Relaxed crystal structures

CsCu3Te2 (C2/m), relaxed in r2SCAN+rVV10:
{"group": "C2/m", "cell": {"a": 16.296, "b": 4.263, "c": 9.188, "beta": 109.59}, "sites": [["Cs", "4i", 0.8618, 0, 0.9548], ["Cu", "4i", 0.9424, 0, 0.5771], ["Cu", "4i", 0.4205, 0, 0.4104], ["Cu", "4i", 0.3051, 0, 0.5288], ["Te", "4i", 0.8061, 0, 0.3298], ["Te", "4i", 0.4742, 0, 0.7449]]}

Cs2Hg2CdTe4 (Ibam), relaxed in r2SCAN+rVV10:
{"group": "Ibam", "cell": {"a": 6.859, "b": 12.834, "c": 15.68}, "sites": [["Cs", "8j", 0.2181, 0.3793, 0], ["Cd", "4a", 0, 0, 0.25], ["Hg", "8g", 0, 0.3226, 0.25], ["Te", "16k", 0.2169, 0.1311, 0.1382]]}

Cs2Hg3Te4 (Pbcn), no spin, relaxed in r2SCAN+rVV10:
{"group": "Pbcn", "cell": {"a": 12.355, "b": 7.391, "c": 14.887}, "sites": [["Cs", "8d", 0.3606, 0.1527, -0.0477], ["Hg", "4c", 0, 0.1136, 0.25], ["Hg", "8d", 0.3501, 0.1707, 0.2424], ["Te", "8d", 0.1576, 0.3354, 0.1625], ["Te", "8d", 0.0639, 0.8554, 0.3845]]}

Cs2Hg3Te4 (Pnma), relaxed in r2SCAN+rVV10:
{"group": "Pnma", "cell": {"a": 14.959, "b": 12.917, "c": 7.486}, "sites": [["Cs", "8d", 0.1494, -0.0002, 0.3799], ["Hg", "4c", 1.0143, 0.25, 0.2581], ["Hg", "8d", 0.0664, 0.1064, 0.8624], ["Te", "4c", 0.1772, 0.25, 0.0683], ["Te", "4c", 0.9847, 0.25, 0.6287], ["Te", "8d", 0.8882, 0.0974, 0.119]]}

Cs2Hg3Te4 (P42/mbc), relaxed in r2SCAN+rVV10:
{"group": "P4_2/mbc", "cell": {"a": 9.559, "c": 15.631}, "sites": [["Cs", "8h", 0.2575, 0.0035, 0], ["Hg", "4b", 0, 0, 0.25], ["Hg", "8g", 0.3733, 0.8733, 0.25], ["Te", "16i", 0.9872, 0.2339, 0.1334]]}
